Relaxed surfaces of Sc5TeSe4 (Immm)

Miller indices refer to the conventional cell with roughly a = 3.9 Å, b = 5.6 Å, c = 19.7 Å. A slab's termination, or an adsorbate's site, needn't be the most stable one. Unless it was free, the lattice is the bulk crystal's, which may come from another functional.

A (010) slab with Sc4Se4Te2 beyond the crystal's formula (44 Sc, 36 Se and 10 Te atoms), relaxed in r2SCAN:
90
Lattice="3.9162 0 0 0 39.2464 0 0 0 26.0348" pbc="T T F"
Te 1.958 9.669 6.954
Se 1.958 2.031 7.135
Te 1.958 29.674 7.102
Se 1.958 37.404 7.194
Se 1.958 5.796 7.282
Se 1.958 13.523 7.334
Se 1.958 33.607 7.273
Sc 0 0.126 7.503
Se 1.958 17.187 7.479
Sc 0 31.688 7.605
Sc 0 35.508 7.7
Sc 0 3.9 7.758
Sc 0 7.645 7.801
Sc 0 11.683 7.826
Sc 0 15.44 7.769
Sc 1.958 2.186 9.926
Sc 1.958 9.722 9.947
Te 0 19.716 9.98
Se 0 27.413 10.005
Sc 1.958 29.379 9.951
Sc 1.958 37.142 10.014
Sc 1.958 5.892 10.056
Sc 1.958 13.492 10.095
Sc 1.958 17.506 10.101
Se 0 23.625 10.055
Sc 1.958 33.464 10.082
Te 0 0.051 10.24
Se 0 31.448 10.205
Se 0 35.323 10.285
Se 0 3.994 10.397
Se 0 7.801 10.431
Se 0 15.535 10.381
Se 0 11.615 10.47
Sc 1.958 25.52 10.491
Sc 1.958 21.798 10.592
Sc 0 27.276 12.749
Se 1.958 17.65 12.837
Sc 0 23.585 12.832
Se 1.958 13.776 12.9
Te 1.958 29.47 12.938
Sc 0 31.66 12.886
Sc 0 35.376 12.926
Sc 0 0 13.017
Se 1.958 1.939 13.039
Sc 0 19.623 13.017
Se 1.958 33.479 12.969
Se 1.958 37.307 12.996
Sc 0 3.87 13.108
Se 1.958 5.767 13.065
Sc 0 7.587 13.149
Te 1.958 9.777 13.097
Se 1.958 25.471 13.135
Sc 0 15.661 13.203
Se 1.958 21.597 13.198
Sc 0 11.971 13.286
Sc 1.958 17.448 15.443
Sc 1.958 13.727 15.544
Se 0 27.632 15.565
Se 0 31.445 15.604
Se 0 35.252 15.638
Se 0 3.923 15.75
Se 0 23.712 15.654
Se 0 7.798 15.83
Te 0 39.196 15.795
Sc 1.958 21.74 15.934
Sc 1.958 25.755 15.94
Sc 1.958 2.104 16.021
Sc 1.958 5.783 15.953
Se 0 11.833 16.03
Se 0 15.621 15.98
Sc 1.958 33.354 15.978
Sc 1.958 9.867 16.084
Te 0 19.53 16.055
Sc 1.958 29.524 16.088
Sc 1.958 37.06 16.109
Sc 0 27.563 18.209
Sc 0 31.601 18.234
Sc 0 3.738 18.335
Sc 0 23.807 18.266
Sc 0 35.346 18.277
Sc 0 7.559 18.429
Sc 0 39.12 18.532
Se 1.958 22.06 18.556
Se 1.958 25.723 18.701
Se 1.958 1.842 18.84
Se 1.958 5.64 18.762
Se 1.958 33.45 18.752
Te 1.958 9.572 18.933
Se 1.958 37.216 18.9
Te 1.958 29.577 19.081

A (010) slab with Sc4Se4Te2 beyond the crystal's formula (44 Sc, 36 Se and 10 Te atoms), relaxed in r2SCAN:
90
Lattice="3.9162 0 0 0 39.2464 0 0 0 26.0348" pbc="T T F"
Te 1.958 9.657 6.985
Te 1.958 29.59 6.985
Se 1.958 1.935 7.131
Se 1.958 37.312 7.131
Se 1.958 5.724 7.252
Se 1.958 33.522 7.252
Sc 0 0 7.495
Se 1.958 13.516 7.555
Se 1.958 25.731 7.555
Sc 0 3.804 7.718
Sc 0 7.595 7.73
Sc 0 11.786 7.734
Sc 0 27.46 7.734
Sc 0 31.652 7.73
Sc 0 35.442 7.718
Sc 1.958 2.135 9.929
Te 0 19.623 9.892
Sc 1.958 37.111 9.929
Sc 1.958 5.853 10.039
Sc 1.958 9.609 9.983
Sc 1.958 29.638 9.983
Sc 1.958 33.393 10.039
Te 0 0 10.236
Sc 1.958 13.734 10.221
Se 0 15.653 10.195
Se 0 23.593 10.195
Sc 1.958 25.512 10.221
Se 0 3.952 10.34
Se 0 7.744 10.336
Se 0 11.671 10.333
Se 0 27.575 10.333
Se 0 31.502 10.336
Se 0 35.294 10.34
Sc 1.958 17.492 10.474
Sc 1.958 21.755 10.474
Sc 0 0 13.017
Se 1.958 1.93 13.017
Sc 0 3.836 13.017
Se 1.958 5.752 13.017
Sc 0 7.598 13.017
Te 1.958 9.778 13.017
Sc 0 11.972 13.017
Se 1.958 13.814 13.017
Sc 0 15.713 13.017
Se 1.958 17.673 13.017
Sc 0 19.623 13.017
Se 1.958 21.574 13.017
Sc 0 23.534 13.017
Se 1.958 25.432 13.017
Sc 0 27.274 13.017
Te 1.958 29.469 13.017
Sc 0 31.649 13.017
Se 1.958 33.495 13.017
Sc 0 35.411 13.017
Se 1.958 37.316 13.017
Sc 1.958 17.492 15.561
Sc 1.958 21.755 15.561
Se 0 3.952 15.694
Se 0 7.744 15.699
Se 0 11.671 15.702
Se 0 27.575 15.702
Se 0 31.502 15.699
Se 0 35.294 15.694
Te 0 0 15.799
Sc 1.958 13.734 15.814
Se 0 15.653 15.84
Se 0 23.593 15.84
Sc 1.958 25.512 15.814
Sc 1.958 5.853 15.996
Sc 1.958 33.393 15.996
Sc 1.958 2.135 16.106
Sc 1.958 9.609 16.051
Te 0 19.623 16.142
Sc 1.958 29.638 16.051
Sc 1.958 37.111 16.106
Sc 0 3.804 18.317
Sc 0 7.595 18.305
Sc 0 11.786 18.301
Sc 0 27.46 18.301
Sc 0 31.652 18.305
Sc 0 35.442 18.317
Sc 0 0 18.54
Se 1.958 13.516 18.48
Se 1.958 25.731 18.48
Se 1.958 5.724 18.783
Se 1.958 33.522 18.783
Se 1.958 1.935 18.904
Se 1.958 37.312 18.904
Te 1.958 9.657 19.05
Te 1.958 29.59 19.05

A (010) slab with Sc3Se4Te beyond the crystal's formula (18 Sc, 16 Se and 4 Te atoms), relaxed in r2SCAN:
38
Lattice="3.9162 0 0 0 19.6232 0 0 0 23.2511" pbc="T T F"
Te 1.958 9.812 7.079
Se 1.958 6.037 7.314
Se 1.958 13.586 7.314
Se 1.958 2.402 7.374
Se 1.958 17.222 7.374
Sc 0 4.151 7.71
Sc 0 15.472 7.71
Sc 0 7.824 7.893
Sc 0 11.799 7.893
Te 0 0 10.013
Sc 1.958 2.137 9.965
Sc 1.958 17.487 9.965
Sc 1.958 6.033 10.089
Sc 1.958 9.812 10.132
Sc 1.958 13.59 10.089
Se 0 4.052 10.343
Se 0 15.571 10.343
Se 0 7.904 10.52
Se 0 11.719 10.52
Se 1.958 1.907 12.731
Se 1.958 17.716 12.731
Se 1.958 5.759 12.908
Se 1.958 13.864 12.908
Sc 0 0 13.119
Sc 0 3.778 13.162
Te 1.958 9.812 13.238
Sc 0 15.845 13.162
Sc 0 7.675 13.286
Sc 0 11.948 13.286
Sc 1.958 1.988 15.358
Sc 1.958 17.635 15.358
Sc 1.958 5.66 15.541
Sc 1.958 13.963 15.541
Se 0 3.775 15.937
Se 0 7.41 15.878
Se 0 12.213 15.878
Se 0 15.849 15.937
Te 0 0 16.172

A (010) slab with ScSe2Te beyond the crystal's formula (21 Sc, 18 Se and 5 Te atoms), relaxed in r2SCAN:
44
Lattice="3.9162 0 0 0 19.6232 0 0 0 26.0348" pbc="T T F"
Te 1.958 9.75 6.963
Se 1.958 13.624 7.361
Se 1.958 17.287 7.451
Se 1.958 5.922 7.558
Sc 0 7.651 7.73
Sc 0 15.555 7.734
Sc 0 11.765 7.752
Te 0 0.09 9.954
Sc 1.958 9.837 9.973
Sc 1.958 17.535 10.102
Se 0 3.934 10.238
Sc 1.958 5.836 10.216
Sc 1.958 13.595 10.171
Se 0 7.842 10.336
Se 0 11.715 10.343
Se 0 15.583 10.326
Sc 1.958 2.121 10.613
Se 1.958 17.688 12.823
Sc 0 0 13.017
Sc 0 3.88 12.993
Se 1.958 5.793 13.038
Sc 0 7.639 13.044
Te 1.958 9.812 13.017
Sc 0 11.984 12.991
Se 1.958 13.83 12.996
Sc 0 15.743 13.041
Se 1.958 1.935 13.211
Sc 1.958 17.502 15.422
Se 0 4.04 15.709
Se 0 7.908 15.692
Se 0 11.781 15.698
Sc 1.958 13.787 15.819
Se 0 15.689 15.797
Sc 1.958 2.088 15.933
Sc 1.958 6.028 15.864
Sc 1.958 9.786 16.062
Te 0 19.534 16.081
Sc 0 4.068 18.301
Sc 0 7.858 18.282
Sc 0 11.973 18.304
Se 1.958 13.701 18.477
Se 1.958 2.337 18.584
Se 1.958 5.999 18.674
Te 1.958 9.873 19.072

A (010) slab (20 Sc, 16 Se and 4 Te atoms), relaxed in r2SCAN with the first 20 atoms held:
40
Lattice="3.9162 0 0 0 19.6232 0 0 0 23.2511" pbc="T T F"
Te 0 0 10.234
Sc 1.958 2.185 10.234
Se 0 4.014 10.234
Sc 1.958 5.908 10.234
Se 0 7.842 10.234
Sc 1.958 9.812 10.234
Se 0 11.781 10.234
Sc 1.958 13.716 10.234
Se 0 15.609 10.234
Sc 1.958 17.438 10.234
Sc 0 0 13.017
Se 1.958 1.969 13.017
Sc 0 3.904 13.017
Se 1.958 5.798 13.017
Sc 0 7.626 13.017
Te 1.958 9.812 13.017
Sc 0 11.997 13.017
Se 1.958 13.825 13.017
Sc 0 15.719 13.017
Se 1.958 17.654 13.017
Te 1.958 9.812 7.115
Se 1.958 1.961 7.301
Se 1.958 5.796 7.339
Se 1.958 13.827 7.339
Se 1.958 17.662 7.301
Sc 0 0 7.516
Sc 0 3.879 7.666
Sc 0 7.651 7.676
Sc 0 11.972 7.676
Sc 0 15.745 7.666
Sc 1.958 2.161 15.575
Sc 1.958 5.933 15.585
Sc 1.958 13.69 15.585
Sc 1.958 17.463 15.575
Sc 1.958 9.812 15.735
Se 0 4.015 15.912
Se 0 7.85 15.95
Se 0 11.773 15.95
Se 0 15.608 15.912
Te 0 0 16.136

A (010) slab with Sc4Se4Te2 beyond the crystal's formula (19 Sc, 16 Se and 5 Te atoms), relaxed in r2SCAN:
40
Lattice="3.9162 0 0 0 19.6232 0 0 0 26.0348" pbc="T T F"
Te 1.958 9.885 7.197
Se 1.958 5.967 7.33
Se 1.958 2.3 7.421
Sc 0 4.035 7.701
Sc 0 7.877 7.686
Sc 1.958 9.918 10.04
Te 0 19.484 9.965
Sc 1.958 2.049 10.063
Sc 1.958 5.998 10.114
Se 0 15.625 10.142
Se 0 11.886 10.224
Se 0 4.002 10.304
Se 0 7.944 10.304
Sc 1.958 13.773 10.604
Sc 1.958 17.445 10.642
Se 1.958 1.944 12.794
Se 1.958 5.799 12.826
Sc 0 15.714 12.932
Sc 0 0 13.017
Sc 0 7.622 13.043
Te 1.958 9.812 13.017
Sc 0 12.001 12.992
Sc 0 3.909 13.102
Se 1.958 13.824 13.209
Se 1.958 17.679 13.24
Sc 1.958 2.178 15.392
Sc 1.958 5.85 15.431
Se 0 11.679 15.731
Se 0 15.621 15.731
Se 0 7.737 15.811
Se 0 3.998 15.893
Sc 1.958 13.626 15.921
Sc 1.958 9.705 15.995
Sc 1.958 17.574 15.971
Te 0 0.139 16.07
Sc 0 11.746 18.349
Sc 0 15.589 18.334
Se 1.958 17.323 18.613
Se 1.958 13.656 18.705
Te 1.958 9.738 18.838

A (010) slab with ScTe beyond the crystal's formula (46 Sc, 36 Se and 10 Te atoms), relaxed in r2SCAN:
92
Lattice="3.9162 0 0 0 39.2464 0 0 0 26.0348" pbc="T T F"
Te 1.958 29.656 6.853
Te 1.958 9.756 7.048
Se 1.958 37.398 7.106
Se 1.958 2.032 7.171
Se 1.958 33.597 7.18
Se 1.958 5.831 7.32
Se 1.958 25.769 7.327
Sc 0 0.077 7.495
Se 1.958 13.667 7.549
Sc 0 27.504 7.55
Sc 0 31.721 7.609
Sc 0 35.515 7.664
Sc 0 3.916 7.774
Sc 0 7.695 7.833
Sc 0 11.782 7.917
Sc 0 15.43 8.075
Te 0 19.557 9.911
Sc 1.958 29.629 9.853
Sc 1.958 37.16 9.9
Sc 1.958 2.194 9.966
Sc 1.958 9.722 10.045
Se 0 23.542 9.988
Sc 1.958 25.514 9.972
Sc 1.958 33.433 9.971
Sc 1.958 5.896 10.101
Se 0 27.569 10.148
Te 0 0.048 10.235
Se 0 31.521 10.201
Sc 1.958 17.382 10.327
Se 0 35.332 10.28
Se 0 4.003 10.4
Sc 1.958 13.583 10.355
Sc 1.958 21.686 10.436
Se 0 7.804 10.456
Se 0 11.647 10.53
Se 0 15.501 10.627
Sc 0 23.527 12.751
Se 1.958 25.461 12.791
Sc 0 27.308 12.832
Te 1.958 29.493 12.878
Sc 0 31.667 12.868
Se 1.958 33.499 12.935
Sc 0 0 13.017
Se 1.958 1.931 13.045
Se 1.958 17.675 12.992
Sc 0 19.623 13.017
Se 1.958 21.572 13.043
Sc 0 35.406 12.957
Se 1.958 37.316 12.989
Sc 0 3.84 13.078
Se 1.958 5.747 13.1
Sc 0 7.579 13.167
Te 1.958 9.753 13.157
Sc 0 11.938 13.203
Se 1.958 13.785 13.244
Sc 0 15.719 13.284
Se 0 23.745 15.408
Se 0 27.599 15.505
Sc 1.958 17.56 15.599
Se 0 31.442 15.578
Se 0 35.244 15.635
Sc 1.958 21.865 15.707
Sc 1.958 25.664 15.679
Se 0 3.914 15.755
Se 0 7.726 15.833
Te 0 39.199 15.8
Se 0 11.677 15.887
Sc 1.958 33.35 15.933
Se 0 15.704 16.047
Sc 1.958 29.524 15.99
Sc 1.958 2.087 16.135
Sc 1.958 5.813 16.063
Sc 1.958 13.733 16.063
Te 0 19.689 16.124
Sc 1.958 37.052 16.069
Sc 1.958 9.618 16.182
Sc 0 23.816 17.96
Sc 0 27.465 18.118
Sc 0 31.551 18.202
Sc 0 35.331 18.261
Sc 0 3.731 18.371
Sc 0 7.525 18.426
Sc 0 11.742 18.485
Se 1.958 25.58 18.486
Sc 0 39.17 18.54
Se 1.958 13.477 18.707
Se 1.958 33.415 18.715
Se 1.958 1.849 18.929
Se 1.958 5.649 18.855
Se 1.958 37.214 18.864
Te 1.958 29.491 18.987
Te 1.958 9.591 19.182

A (010) slab with ScTe beyond the crystal's formula (46 Sc, 36 Se and 10 Te atoms), relaxed in r2SCAN:
92
Lattice="3.9162 0 0 0 39.2464 0 0 0 26.0348" pbc="T T F"
Te 1.958 9.597 6.89
Se 1.958 17.023 6.912
Se 1.958 1.973 7.092
Se 1.958 5.727 7.23
Se 1.958 13.433 7.194
Te 1.958 29.642 7.182
Se 1.958 37.359 7.195
Se 1.958 33.573 7.311
Sc 0 0.077 7.497
Sc 0 18.634 7.532
Sc 0 3.837 7.719
Sc 0 7.576 7.734
Sc 0 11.644 7.716
Sc 0 15.293 7.651
Sc 0 31.667 7.669
Sc 0 35.473 7.726
Sc 1.958 17.345 9.768
Sc 1.958 2.149 9.878
Sc 1.958 9.651 9.886
Sc 1.958 5.853 10.003
Sc 1.958 13.484 9.952
Sc 1.958 29.423 10.029
Sc 1.958 37.133 10.011
Te 0 19.803 10.062
Se 0 23.697 10.1
Se 0 27.451 10.145
Sc 1.958 33.449 10.122
Te 0 0.031 10.238
Se 0 15.444 10.292
Se 0 31.455 10.274
Se 0 35.316 10.315
Se 0 3.956 10.361
Se 0 7.753 10.362
Se 0 11.573 10.358
Sc 1.958 25.535 10.599
Sc 1.958 21.944 10.714
Se 1.958 17.634 12.692
Se 1.958 13.746 12.787
Sc 0 23.617 12.886
Sc 0 27.3 12.89
Sc 0 0 13.017
Se 1.958 1.933 13.03
Se 1.958 5.747 13.016
Te 1.958 9.749 13.01
Sc 0 19.623 13.017
Te 1.958 29.497 13.025
Sc 0 31.684 12.956
Se 1.958 33.5 13.018
Sc 0 35.39 12.957
Se 1.958 37.314 13.005
Sc 0 3.857 13.078
Sc 0 7.562 13.079
Sc 0 11.946 13.145
Sc 0 15.63 13.149
Se 1.958 25.5 13.248
Se 1.958 21.613 13.343
Sc 1.958 17.302 15.321
Sc 1.958 13.712 15.436
Se 0 3.93 15.72
Se 0 23.802 15.742
Se 0 27.674 15.677
Se 0 31.494 15.673
Se 0 35.29 15.674
Se 0 7.791 15.761
Te 0 39.215 15.796
Sc 1.958 5.797 15.913
Se 0 11.795 15.89
Se 0 15.55 15.935
Sc 1.958 2.113 16.023
Sc 1.958 9.824 16.005
Te 0 19.444 15.972
Sc 1.958 33.393 16.032
Sc 1.958 25.763 16.083
Sc 1.958 29.595 16.149
Sc 1.958 37.097 16.157
Sc 1.958 21.902 16.266
Sc 0 3.773 18.308
Sc 0 27.603 18.319
Sc 0 31.671 18.301
Sc 0 35.409 18.316
Sc 0 7.58 18.366
Sc 0 23.953 18.383
Sc 0 20.613 18.503
Sc 0 39.169 18.537
Se 1.958 5.674 18.724
Se 1.958 1.888 18.84
Se 1.958 25.813 18.84
Se 1.958 33.519 18.805
Te 1.958 9.604 18.853
Se 1.958 37.274 18.943
Se 1.958 22.224 19.123
Te 1.958 29.649 19.145

A (010) slab with Sc4Se2Te2 beyond the crystal's formula (44 Sc, 34 Se and 10 Te atoms), relaxed in r2SCAN:
88
Lattice="3.9162 0 0 0 39.2464 0 0 0 26.0348" pbc="T T F"
Te 1.958 29.744 6.965
Te 1.958 9.799 7.117
Se 1.958 2.126 7.167
Se 1.958 33.673 7.208
Se 1.958 37.487 7.187
Se 1.958 5.897 7.385
Se 1.958 13.678 7.4
Sc 0 0.221 7.505
Sc 0 31.748 7.507
Sc 0 35.573 7.656
Sc 0 3.982 7.817
Sc 0 7.752 7.91
Sc 0 11.85 7.959
Sc 0 15.394 8.076
Se 0 27.373 9.792
Sc 1.958 29.336 9.804
Te 0 19.557 9.921
Se 0 23.537 9.852
Sc 1.958 2.238 9.963
Sc 1.958 33.497 10.013
Sc 1.958 37.167 10.003
Sc 1.958 9.802 10.099
Se 0 31.451 10.101
Te 0 0.088 10.239
Sc 1.958 5.959 10.163
Sc 1.958 13.599 10.177
Se 0 35.348 10.235
Sc 1.958 17.367 10.316
Sc 1.958 25.468 10.276
Sc 1.958 21.698 10.433
Se 0 4.046 10.452
Se 0 7.869 10.536
Se 0 11.683 10.622
Se 0 15.51 10.668
Sc 0 27.25 12.528
Sc 0 23.558 12.627
Te 1.958 29.434 12.786
Sc 0 31.633 12.798
Se 1.958 25.461 12.926
Se 1.958 33.456 12.894
Sc 0 35.36 12.874
Sc 0 0 13.017
Se 1.958 17.666 12.993
Sc 0 19.623 13.017
Se 1.958 21.58 13.042
Se 1.958 37.301 12.971
Se 1.958 1.946 13.064
Se 1.958 5.79 13.141
Se 1.958 13.786 13.108
Sc 0 3.886 13.161
Sc 0 7.614 13.237
Te 1.958 9.813 13.249
Sc 0 15.688 13.408
Sc 0 11.996 13.507
Se 0 23.736 15.367
Se 0 27.563 15.413
Se 0 31.377 15.499
Sc 1.958 17.548 15.602
Se 0 35.201 15.582
Sc 1.958 21.879 15.719
Se 0 3.899 15.8
Sc 1.958 13.779 15.759
Te 0 39.158 15.796
Se 0 7.795 15.934
Sc 1.958 25.648 15.858
Sc 1.958 29.445 15.936
Sc 1.958 33.287 15.872
Sc 1.958 2.079 16.032
Sc 1.958 5.75 16.022
Te 0 19.689 16.113
Sc 1.958 37.009 16.072
Sc 1.958 9.91 16.231
Se 0 11.874 16.243
Se 0 15.709 16.183
Sc 0 23.852 17.959
Sc 0 27.397 18.076
Sc 0 31.494 18.125
Sc 0 35.265 18.218
Sc 0 3.674 18.379
Sc 0 7.498 18.528
Sc 0 39.026 18.53
Se 1.958 25.569 18.635
Se 1.958 33.349 18.65
Se 1.958 1.759 18.847
Se 1.958 5.573 18.827
Te 1.958 29.447 18.918
Se 1.958 37.12 18.868
Te 1.958 9.503 19.07

A (010) slab (15 Sc, 12 Se and 3 Te atoms), relaxed in RPBE:
30
Lattice="3.9727 0 0 0 19.8331 0 0 0 20.5456" pbc="T T F"
Te 1.986 9.917 7.09
Se 1.986 1.982 7.264
Se 1.986 5.863 7.307
Se 1.986 13.97 7.307
Se 1.986 17.851 7.264
Sc 0 0 7.553
Sc 0 3.903 7.718
Sc 0 7.757 7.722
Sc 0 12.077 7.722
Sc 0 15.93 7.718
Te 0 0 10.273
Sc 1.986 2.178 10.273
Se 0 4.038 10.273
Sc 1.986 5.965 10.273
Se 0 7.94 10.273
Sc 1.986 9.917 10.273
Se 0 11.893 10.273
Sc 1.986 13.868 10.273
Se 0 15.795 10.273
Sc 1.986 17.656 10.273
Sc 0 3.903 12.828
Sc 0 7.757 12.824
Sc 0 12.077 12.824
Sc 0 15.93 12.828
Sc 0 0 12.993
Se 1.986 5.863 13.239
Se 1.986 13.97 13.239
Se 1.986 1.982 13.281
Se 1.986 17.851 13.281
Te 1.986 9.917 13.455

A (010) slab with N added as an adsorbate (1 N, 30 Sc, 24 Se and 6 Te atoms), relaxed in RPBE with the first 40 atoms held:
61
Lattice="7.9453 0 0 0 19.8331 0 0 0 20.5456" pbc="T T F"
Te 1.986 9.917 5.84
Te 5.959 9.917 5.84
Se 1.986 1.982 6.014
Se 5.959 1.982 6.014
Se 1.986 17.851 6.014
Se 5.959 17.851 6.014
Se 1.986 5.863 6.057
Se 5.959 5.863 6.057
Se 1.986 13.97 6.057
Se 5.959 13.97 6.057
Sc 0 0 6.303
Sc 3.973 0 6.303
Sc 0 3.903 6.468
Sc 3.973 3.903 6.468
Sc 0 7.757 6.472
Sc 3.973 7.757 6.472
Sc 0 12.077 6.472
Sc 3.973 12.077 6.472
Sc 0 15.93 6.468
Sc 3.973 15.93 6.468
Te 0 0 9.023
Te 3.973 0 9.023
Sc 1.986 2.178 9.023
Sc 5.959 2.178 9.023
Se 0 4.038 9.023
Se 3.973 4.038 9.023
Sc 1.986 5.965 9.023
Sc 5.959 5.965 9.023
Se 0 7.94 9.023
Se 3.973 7.94 9.023
Sc 1.986 9.917 9.023
Sc 5.959 9.917 9.023
Se 0 11.893 9.023
Se 3.973 11.893 9.023
Sc 1.986 13.868 9.023
Sc 5.959 13.868 9.023
Se 0 15.795 9.023
Se 3.973 15.795 9.023
Sc 1.986 17.656 9.023
Sc 5.959 17.656 9.023
N 1.986 9.329 10.906
Sc 4.047 4.06 11.577
Sc 7.871 4.06 11.577
Sc 0.417 8.404 11.648
Sc 3.555 8.404 11.648
Sc 4.026 16.008 11.574
Sc 7.892 16.008 11.574
Sc 0.029 0.102 11.745
Sc 3.944 0.102 11.745
Sc 0.174 12.117 11.705
Sc 3.799 12.117 11.705
Se 5.959 5.998 11.874
Se 1.986 6.052 11.948
Se 5.959 13.967 11.923
Se 1.986 14.158 11.93
Se 1.986 2.118 12.01
Se 5.959 2.063 12
Se 1.986 17.927 12.016
Se 5.959 17.951 12.033
Te 5.959 10.06 12.171
Te 1.986 10.662 13.625

A (010) slab with N added as an adsorbate (1 N, 30 Sc, 24 Se and 6 Te atoms), relaxed in RPBE with the first 40 atoms held:
61
Lattice="7.9453 0 0 0 19.8331 0 0 0 20.5456" pbc="T T F"
Te 1.986 9.917 5.84
Te 5.959 9.917 5.84
Se 1.986 1.982 6.014
Se 5.959 1.982 6.014
Se 1.986 17.851 6.014
Se 5.959 17.851 6.014
Se 1.986 5.863 6.057
Se 5.959 5.863 6.057
Se 1.986 13.97 6.057
Se 5.959 13.97 6.057
Sc 0 0 6.303
Sc 3.973 0 6.303
Sc 0 3.903 6.468
Sc 3.973 3.903 6.468
Sc 0 7.757 6.472
Sc 3.973 7.757 6.472
Sc 0 12.077 6.472
Sc 3.973 12.077 6.472
Sc 0 15.93 6.468
Sc 3.973 15.93 6.468
Te 0 0 9.023
Te 3.973 0 9.023
Sc 1.986 2.178 9.023
Sc 5.959 2.178 9.023
Se 0 4.038 9.023
Se 3.973 4.038 9.023
Sc 1.986 5.965 9.023
Sc 5.959 5.965 9.023
Se 0 7.94 9.023
Se 3.973 7.94 9.023
Sc 1.986 9.917 9.023
Sc 5.959 9.917 9.023
Se 0 11.893 9.023
Se 3.973 11.893 9.023
Sc 1.986 13.868 9.023
Sc 5.959 13.868 9.023
Se 0 15.795 9.023
Se 3.973 15.795 9.023
Sc 1.986 17.656 9.023
Sc 5.959 17.656 9.023
Sc 4.065 4.013 11.579
Sc 7.853 4.013 11.579
Sc 0.022 7.8 11.576
Sc 3.951 7.8 11.576
Sc 0.022 12.032 11.576
Sc 3.951 12.032 11.576
Sc 4.065 15.82 11.579
Sc 7.853 15.82 11.579
Se 1.986 2.17 11.74
Se 1.986 17.66 11.74
Se 5.959 2.041 12.028
Se 1.986 5.896 11.967
Se 5.959 5.966 11.998
Se 1.986 13.936 11.967
Se 5.959 13.866 11.999
Se 5.959 17.791 12.028
Te 1.986 9.916 12.248
Te 5.959 9.916 12.224
Sc 0.496 -0.001 12.715
Sc 3.477 -0.001 12.715
N 1.986 19.831 13.861

A (010) slab (30 Sc, 24 Se and 6 Te atoms), relaxed in RPBE with the first 40 atoms held:
60
Lattice="7.9453 0 0 0 19.8331 0 0 0 20.5456" pbc="T T F"
Te 1.986 9.917 5.84
Te 5.959 9.917 5.84
Se 1.986 1.982 6.014
Se 5.959 1.982 6.014
Se 1.986 17.851 6.014
Se 5.959 17.851 6.014
Se 1.986 5.863 6.057
Se 5.959 5.863 6.057
Se 1.986 13.97 6.057
Se 5.959 13.97 6.057
Sc 0 0 6.303
Sc 3.973 0 6.303
Sc 0 3.903 6.468
Sc 3.973 3.903 6.468
Sc 0 7.757 6.472
Sc 3.973 7.757 6.472
Sc 0 12.077 6.472
Sc 3.973 12.077 6.472
Sc 0 15.93 6.468
Sc 3.973 15.93 6.468
Te 0 0 9.023
Te 3.973 0 9.023
Sc 1.986 2.178 9.023
Sc 5.959 2.178 9.023
Se 0 4.038 9.023
Se 3.973 4.038 9.023
Sc 1.986 5.965 9.023
Sc 5.959 5.965 9.023
Se 0 7.94 9.023
Se 3.973 7.94 9.023
Sc 1.986 9.917 9.023
Sc 5.959 9.917 9.023
Se 0 11.893 9.023
Se 3.973 11.893 9.023
Sc 1.986 13.868 9.023
Sc 5.959 13.868 9.023
Se 0 15.795 9.023
Se 3.973 15.795 9.023
Sc 1.986 17.656 9.023
Sc 5.959 17.656 9.023
Sc 3.974 3.9 11.576
Sc 7.944 3.9 11.576
Sc 0.001 7.757 11.572
Sc 3.971 7.757 11.572
Sc 0.001 12.075 11.573
Sc 3.972 12.075 11.573
Sc -0.001 15.933 11.576
Sc 3.973 15.933 11.576
Sc 0 0 11.743
Sc 3.973 0 11.743
Se 1.986 1.982 12.031
Se 5.959 1.982 12.031
Se 1.986 5.863 11.989
Se 5.959 5.865 11.989
Se 1.986 13.969 11.989
Se 5.959 13.968 11.988
Se 1.986 17.851 12.031
Se 5.959 17.851 12.031
Te 1.986 9.915 12.212
Te 5.959 9.916 12.211
